Relaxed structures from a DFT study of interstitial H at the C core of the Lomer edge dislocation in SiC (F-43m)

They can include metastable forms and reference structures, such as a clean host or a free molecule. Learned potentials proposed many of the starting structures, and made any amorphous part.

The defect in the dipole's cell (C280HSi280, charge +1), relaxed in r2SCAN:
561
Lattice="15.3561 -15.482 -1.5404 15.3562 15.482 1.5401 0 0 12.3218" pbc="T T T"
Si 15.345 -13.791 0
C 16.986 -12.714 0
C 13.925 -12.649 0
Si 15.747 -9.396 0
Si 18.826 -9.443 0
Si 12.737 -9.318 0
Si 9.729 -9.207 0
C 20.428 -8.356 -0.001
C 14.276 -8.265 0
C 17.312 -8.306 0
C 8.187 -8.196 0
C 11.27 -8.208 0
Si 6.651 -5.162 0
Si 9.726 -5.162 0
Si 12.733 -5.073 0
Si 15.726 -4.991 0
Si 18.808 -4.953 -0.001
Si 21.937 -4.895 -0.003
Si 25.056 -4.934 -0.021
C 8.188 -4.177 0
C 5.179 -4.058 0
C 11.197 -4.059 0
C 14.162 -3.907 0
C 17.209 -3.862 0
C 20.326 -3.795 -0.001
C 26.705 -3.828 -0.018
C 23.514 -3.706 -0.003
Si 7.045 -1.039 0
Si 9.342 -1.041 0
Si 4.194 -0.673 -0.001
Si 12.199 -0.679 0
Si 1.159 -0.567 -0.006
Si 15.249 -0.584 0
Si 18.35 -0.517 -0.001
Si 21.541 -0.363 -0.004
Si 25.54 -0.368 -0.015
Si 14.077 -11.559 1.542
Si 17.131 -11.623 1.543
C 18.763 -10.558 1.541
C 15.667 -10.488 1.541
C 12.678 -10.374 1.54
Si 8.187 -7.183 1.54
Si 11.271 -7.187 1.54
Si 14.284 -7.197 1.54
Si 17.319 -7.195 1.54
Si 20.422 -7.211 1.54
Si 23.521 -7.229 1.54
C 6.64 -6.176 1.54
C 9.734 -6.177 1.54
C 12.776 -6.119 1.54
C 15.784 -6.083 1.54
C 18.86 -6.078 1.54
C 21.974 -6.044 1.54
Si 8.193 -3.175 1.54
Si 5.262 -3.016 1.54
Si 11.126 -3.018 1.54
Si 26.408 -2.928 1.54
Si 14.039 -2.823 1.54
Si 17.087 -2.761 1.54
Si 20.229 -2.674 1.54
Si 23.444 -2.557 1.54
C 6.78 -2.047 1.54
C 9.607 -2.049 1.54
C 3.949 -1.753 1.54
C 12.446 -1.759 1.54
C 15.462 -1.671 1.54
H 27.754 -1.72 1.54
C 18.551 -1.614 1.54
C 21.746 -1.486 1.54
C 25.245 -1.495 1.54
C 28.825 -1.408 1.54
Si 6.244 1.437 1.54
Si 10.144 1.433 1.54
Si 3.064 1.606 1.54
Si 13.329 1.596 1.54
Si 16.418 1.66 1.54
Si 19.439 1.756 1.54
Si 27.66 1.765 1.54
Si 22.258 2.082 1.54
Si 24.837 2.085 1.54
C 8.187 2.408 1.54
C 4.787 2.657 1.54
C 11.596 2.655 1.54
C 14.764 2.756 1.54
C 17.817 2.827 1.54
C 20.704 3.044 1.54
C 26.391 3.046 1.54
C 23.547 3.318 1.54
Si 6.615 5.939 1.539
Si 9.749 5.938 1.54
Si 12.904 6.035 1.54
Si 15.985 6.083 1.54
Si 18.995 6.162 1.54
Si 22.002 6.274 1.54
C 8.18 7.103 1.538
C 11.295 7.126 1.54
C 14.416 7.177 1.54
C 17.454 7.218 1.54
C 20.461 7.274 1.54
Si 18.999 10.41 1.54
Si 12.913 10.521 1.549
Si 16.002 10.493 1.54
C 14.509 11.63 1.546
C 17.568 11.579 1.542
C 15.121 -14.862 1.56
Si 15.342 -13.791 3.097
C 16.984 -12.712 3.087
C 13.922 -12.648 3.084
Si 15.746 -9.396 3.082
Si 18.826 -9.442 3.082
Si 12.736 -9.318 3.081
Si 9.728 -9.207 3.08
C 20.428 -8.356 3.082
C 14.275 -8.265 3.081
C 17.312 -8.305 3.081
C 8.187 -8.196 3.08
C 11.269 -8.208 3.081
Si 6.651 -5.162 3.081
Si 9.726 -5.162 3.081
Si 12.733 -5.073 3.081
Si 15.726 -4.99 3.081
Si 18.808 -4.953 3.081
Si 21.937 -4.895 3.084
Si 25.056 -4.934 3.102
C 8.188 -4.177 3.081
C 5.179 -4.058 3.081
C 11.197 -4.059 3.081
C 14.162 -3.907 3.081
C 17.209 -3.862 3.081
C 20.326 -3.795 3.081
C 26.705 -3.828 3.099
C 23.514 -3.706 3.083
Si 7.045 -1.039 3.081
Si 9.342 -1.041 3.081
Si 4.194 -0.673 3.082
Si 12.199 -0.679 3.081
Si 1.159 -0.567 3.087
Si 15.249 -0.584 3.081
Si 18.35 -0.517 3.082
Si 21.541 -0.363 3.085
Si 25.54 -0.368 3.096
Si 28.832 -0.422 3.133
C 5.907 0.38 3.081
C 10.48 0.377 3.081
C 2.818 0.523 3.082
C 13.578 0.514 3.081
C 16.665 0.574 3.081
C 19.761 0.668 3.081
C 27.346 0.669 3.078
C 22.729 1.06 3.079
C 24.369 1.062 3.078
Si 8.187 3.574 3.081
Si 4.91 3.762 3.081
Si 11.468 3.758 3.081
Si 14.609 3.848 3.081
Si 17.659 3.916 3.081
Si 20.61 4.098 3.08
Si 26.48 4.102 3.08
Si 23.544 4.287 3.08
C 6.595 4.781 3.081
C 9.777 4.781 3.081
C 12.971 4.921 3.081
C 16.067 4.992 3.081
C 19.054 5.106 3.08
C 22.014 5.267 3.08
C 25.074 5.268 3.08
Si 11.289 8.264 3.081
Si 14.409 8.283 3.081
Si 17.446 8.285 3.081
Si 20.46 8.295 3.081
C 9.72 9.428 3.081
C 12.857 9.402 3.081
C 15.941 9.401 3.081
C 18.953 9.364 3.081
Si 14.715 12.725 3.081
Si 17.72 12.665 3.081
C 16.311 13.829 3.081
C 15.074 -14.9 4.621
Si 14.075 -11.558 4.623
Si 17.13 -11.623 4.625
C 18.763 -10.558 4.623
C 15.666 -10.488 4.622
C 12.677 -10.373 4.621
Si 8.187 -7.183 4.621
Si 11.271 -7.187 4.621
Si 14.285 -7.196 4.621
Si 17.32 -7.194 4.621
Si 20.426 -7.209 4.623
Si 23.527 -7.224 4.627
C 6.641 -6.177 4.621
C 9.733 -6.177 4.621
C 12.776 -6.119 4.621
C 15.785 -6.083 4.621
C 18.862 -6.077 4.621
C 21.979 -6.042 4.623
Si 8.189 -3.174 4.621
Si 5.254 -3.016 4.621
Si 11.125 -3.018 4.621
Si 14.039 -2.823 4.621
Si 17.092 -2.76 4.621
Si 20.246 -2.669 4.622
Si 26.826 -2.65 4.626
Si 23.524 -2.54 4.625
C 6.774 -2.047 4.621
C 9.605 -2.049 4.621
C 3.934 -1.756 4.62
C 12.446 -1.759 4.621
C 15.464 -1.671 4.621
C 18.556 -1.614 4.621
C 28.541 -1.6 4.609
C 21.767 -1.484 4.621
C 25.313 -1.482 4.622
Si 6.241 1.437 4.622
Si 10.143 1.433 4.621
Si 3.06 1.605 4.624
Si 13.329 1.596 4.621
Si 16.418 1.66 4.621
Si 19.438 1.757 4.622
Si 27.653 1.766 4.626
Si 22.256 2.083 4.621
Si 24.835 2.085 4.622
C 8.187 2.408 4.622
C 4.785 2.657 4.622
C 11.596 2.655 4.621
C 14.763 2.756 4.621
C 17.816 2.828 4.621
C 20.702 3.044 4.62
C 26.388 3.048 4.62
C 23.545 3.318 4.619
Si 6.615 5.939 4.622
Si 9.749 5.938 4.622
Si 12.904 6.035 4.621
Si 15.985 6.083 4.621
Si 18.994 6.161 4.621
Si 22.002 6.274 4.62
C 8.18 7.103 4.623
C 11.295 7.126 4.622
C 14.416 7.177 4.621
C 17.454 7.217 4.621
C 20.46 7.274 4.621
Si 18.999 10.41 4.621
Si 12.913 10.521 4.613
Si 16.002 10.493 4.621
C 14.509 11.63 4.615
C 17.568 11.579 4.62
Si 15.319 -13.814 6.161
C 13.918 -12.65 6.161
C 16.972 -12.721 6.161
Si 15.746 -9.394 6.161
Si 18.828 -9.44 6.162
Si 12.736 -9.317 6.161
Si 9.728 -9.207 6.161
C 20.431 -8.354 6.162
C 14.275 -8.264 6.161
C 17.313 -8.304 6.161
C 8.187 -8.196 6.161
C 11.269 -8.208 6.161
Si 6.65 -5.162 6.161
Si 9.726 -5.162 6.161
Si 12.734 -5.072 6.161
Si 15.729 -4.99 6.161
Si 18.815 -4.951 6.161
Si 21.958 -4.883 6.162
Si 25.116 -4.878 6.165
C 8.188 -4.176 6.161
C 5.179 -4.058 6.161
C 11.197 -4.059 6.161
C 14.163 -3.907 6.161
C 17.213 -3.862 6.161
C 20.336 -3.793 6.161
C 26.751 -3.786 6.156
C 23.54 -3.694 6.161
Si 7.04 -1.039 6.161
Si 9.339 -1.04 6.161
Si 4.182 -0.675 6.161
Si 12.199 -0.679 6.161
Si 1.133 -0.577 6.162
Si 15.249 -0.584 6.161
Si 18.352 -0.517 6.162
Si 28.74 -0.508 6.165
Si 21.546 -0.364 6.163
Si 25.539 -0.36 6.166
C 5.9 0.378 6.161
C 10.479 0.376 6.161
C 2.803 0.518 6.161
C 13.577 0.514 6.161
C 16.665 0.574 6.161
C 19.761 0.67 6.161
C 27.329 0.674 6.161
C 22.725 1.065 6.161
C 24.362 1.067 6.161
Si 8.187 3.574 6.162
Si 4.908 3.761 6.163
Si 11.469 3.759 6.162
Si 14.609 3.848 6.161
Si 17.658 3.916 6.161
Si 20.609 4.098 6.161
Si 26.479 4.103 6.162
Si 23.543 4.286 6.16
C 6.595 4.781 6.163
C 9.778 4.781 6.162
C 12.971 4.921 6.162
C 16.067 4.992 6.161
C 19.054 5.106 6.161
C 22.013 5.267 6.16
C 25.073 5.268 6.161
Si 11.295 8.271 6.163
Si 14.408 8.289 6.161
Si 17.446 8.286 6.161
Si 20.46 8.295 6.161
C 9.728 9.43 6.175
C 12.86 9.411 6.158
C 15.942 9.402 6.16
C 18.953 9.364 6.161
Si 14.644 12.73 6.162
Si 17.697 12.663 6.161
C 16.274 13.818 6.159
C 15.074 -14.9 7.701
Si 14.075 -11.558 7.699
Si 17.13 -11.623 7.697
C 18.763 -10.558 7.699
C 15.666 -10.488 7.7
C 12.677 -10.373 7.701
Si 8.187 -7.183 7.701
Si 11.271 -7.186 7.701
Si 14.285 -7.196 7.701
Si 17.322 -7.193 7.701
Si 20.431 -7.206 7.701
Si 23.539 -7.21 7.701
C 6.641 -6.176 7.701
C 9.734 -6.177 7.701
C 12.777 -6.119 7.701
C 15.786 -6.083 7.701
C 18.865 -6.076 7.701
C 21.986 -6.037 7.701
Si 8.189 -3.174 7.701
Si 5.253 -3.016 7.701
Si 11.125 -3.017 7.701
Si 14.04 -2.823 7.701
Si 17.093 -2.76 7.701
Si 20.251 -2.668 7.701
Si 26.835 -2.661 7.701
Si 23.537 -2.536 7.701
C 6.773 -2.048 7.701
C 9.605 -2.048 7.701
C 3.932 -1.757 7.701
C 12.446 -1.759 7.701
C 15.464 -1.671 7.701
C 18.558 -1.614 7.701
C 28.532 -1.609 7.701
C 21.77 -1.483 7.701
C 25.317 -1.481 7.701
Si 6.237 1.435 7.701
Si 10.143 1.433 7.702
Si 3.052 1.601 7.702
Si 13.329 1.596 7.701
Si 16.417 1.66 7.701
Si 19.438 1.757 7.701
Si 27.652 1.763 7.701
Si 22.254 2.084 7.701
Si 24.833 2.087 7.701
C 8.187 2.408 7.702
C 4.781 2.655 7.702
C 11.596 2.655 7.702
C 14.763 2.756 7.702
C 17.815 2.828 7.701
C 20.701 3.046 7.701
C 26.387 3.048 7.701
C 23.543 3.32 7.701
Si 6.618 5.941 7.703
Si 9.752 5.941 7.702
Si 12.905 6.038 7.702
Si 15.985 6.085 7.701
Si 18.994 6.162 7.701
Si 22.002 6.273 7.701
C 8.184 7.106 7.705
C 11.299 7.129 7.702
C 14.416 7.18 7.701
C 17.454 7.218 7.701
C 20.461 7.274 7.701
Si 18.999 10.411 7.701
Si 12.915 10.537 7.701
Si 16.003 10.495 7.702
C 14.519 11.626 7.699
C 17.569 11.578 7.701
Si 15.342 -13.791 9.225
C 16.984 -12.713 9.235
C 13.922 -12.648 9.239
Si 15.747 -9.395 9.24
Si 18.827 -9.442 9.24
Si 12.737 -9.318 9.241
Si 9.728 -9.207 9.242
C 20.43 -8.355 9.24
C 14.276 -8.265 9.241
C 17.313 -8.305 9.241
C 8.187 -8.196 9.242
C 11.27 -8.208 9.242
Si 6.65 -5.161 9.242
Si 9.726 -5.162 9.242
Si 12.734 -5.072 9.241
Si 15.729 -4.99 9.241
Si 18.815 -4.951 9.241
Si 21.958 -4.884 9.24
Si 25.116 -4.878 9.237
C 8.188 -4.176 9.242
C 5.179 -4.058 9.242
C 11.197 -4.059 9.241
C 14.163 -3.907 9.241
C 17.213 -3.862 9.241
C 20.336 -3.793 9.241
C 26.751 -3.786 9.247
C 23.54 -3.694 9.241
Si 7.04 -1.039 9.241
Si 9.339 -1.04 9.242
Si 4.182 -0.676 9.241
Si 12.199 -0.679 9.241
Si 1.133 -0.578 9.24
Si 15.249 -0.584 9.241
Si 18.352 -0.517 9.241
Si 28.739 -0.508 9.238
Si 21.546 -0.364 9.24
Si 25.539 -0.36 9.237
C 5.9 0.378 9.242
C 10.479 0.376 9.242
C 2.803 0.517 9.242
C 13.577 0.514 9.242
C 16.665 0.574 9.241
C 19.761 0.67 9.242
C 27.329 0.674 9.241
C 22.725 1.065 9.242
C 24.362 1.067 9.242
Si 8.188 3.574 9.241
Si 4.909 3.761 9.241
Si 11.469 3.759 9.242
Si 14.609 3.849 9.241
Si 17.658 3.917 9.241
Si 20.609 4.098 9.242
Si 26.479 4.103 9.241
Si 23.543 4.286 9.242
C 6.596 4.781 9.241
C 9.779 4.782 9.242
C 12.972 4.921 9.242
C 16.067 4.993 9.242
C 19.054 5.107 9.242
C 22.013 5.267 9.242
C 25.073 5.268 9.242
Si 11.297 8.279 9.242
Si 14.408 8.291 9.242
Si 17.446 8.286 9.241
Si 20.46 8.295 9.241
C 9.743 9.449 9.242
C 12.864 9.411 9.242
C 15.944 9.402 9.242
C 18.954 9.364 9.241
Si 14.642 12.727 9.241
Si 17.695 12.663 9.242
C 16.27 13.815 9.242
C 15.121 -14.862 10.762
Si 14.077 -11.559 10.78
Si 17.132 -11.623 10.779
C 18.764 -10.558 10.78
C 15.667 -10.488 10.781
C 12.678 -10.374 10.782
Si 8.187 -7.183 10.782
Si 11.271 -7.187 10.782
Si 14.285 -7.196 10.782
Si 17.32 -7.194 10.781
Si 20.425 -7.21 10.78
Si 23.527 -7.224 10.775
C 6.641 -6.176 10.782
C 9.734 -6.177 10.782
C 12.777 -6.119 10.782
C 15.785 -6.083 10.782
C 18.862 -6.078 10.781
C 21.979 -6.043 10.779
Si 8.189 -3.174 10.782
Si 5.254 -3.016 10.782
Si 11.125 -3.017 10.782
Si 14.039 -2.823 10.782
Si 17.092 -2.76 10.781
Si 20.246 -2.669 10.78
Si 26.826 -2.65 10.776
Si 23.524 -2.54 10.777
C 6.774 -2.047 10.782
C 9.605 -2.049 10.781
C 3.934 -1.756 10.783
C 12.446 -1.759 10.782
C 15.464 -1.671 10.782
C 18.556 -1.614 10.782
C 28.541 -1.6 10.793
C 21.767 -1.484 10.782
C 25.313 -1.482 10.78
Si 6.241 1.436 10.781
Si 10.143 1.433 10.782
Si 3.06 1.605 10.779
Si 13.329 1.596 10.782
Si 16.418 1.66 10.781
Si 19.438 1.757 10.781
Si 27.653 1.766 10.776
Si 22.256 2.083 10.782
Si 24.835 2.085 10.78
C 8.188 2.408 10.781
C 4.785 2.656 10.781
C 11.597 2.655 10.782
C 14.763 2.756 10.782
C 17.816 2.828 10.782
C 20.702 3.044 10.783
C 26.388 3.048 10.782
C 23.545 3.318 10.783
Si 6.618 5.941 10.78
Si 9.752 5.941 10.781
Si 12.905 6.038 10.781
Si 15.985 6.085 10.782
Si 18.994 6.162 10.782
Si 22.002 6.274 10.782
C 8.184 7.105 10.778
C 11.299 7.129 10.781
C 14.416 7.18 10.782
C 17.454 7.218 10.782
C 20.461 7.274 10.782
Si 18.999 10.411 10.782
Si 12.915 10.537 10.782
Si 16.003 10.495 10.782
C 14.519 11.626 10.784
C 17.569 11.578 10.782
Si 28.831 -0.422 12.27
C 5.907 0.38 12.322
C 10.481 0.377 12.322
C 2.817 0.523 12.321
C 13.578 0.514 12.322
C 16.665 0.574 12.322
C 19.761 0.669 12.322
C 27.346 0.67 12.324
C 22.729 1.06 12.323
C 24.369 1.062 12.324
Si 8.187 3.574 12.321
Si 4.91 3.762 12.321
Si 11.469 3.759 12.322
Si 14.609 3.848 12.322
Si 17.659 3.916 12.322
Si 20.61 4.098 12.322
Si 26.48 4.102 12.322
Si 23.544 4.287 12.323
C 6.596 4.782 12.321
C 9.778 4.781 12.321
C 12.971 4.921 12.322
C 16.067 4.992 12.322
C 19.054 5.106 12.322
C 22.014 5.267 12.322
C 25.074 5.268 12.322
Si 11.295 8.27 12.321
Si 14.408 8.289 12.322
Si 17.446 8.286 12.322
Si 20.46 8.295 12.322
C 9.728 9.43 12.308
C 12.86 9.411 12.325
C 15.942 9.402 12.323
C 18.953 9.364 12.322
Si 14.644 12.73 12.322
Si 17.697 12.663 12.322
C 16.274 13.818 12.324
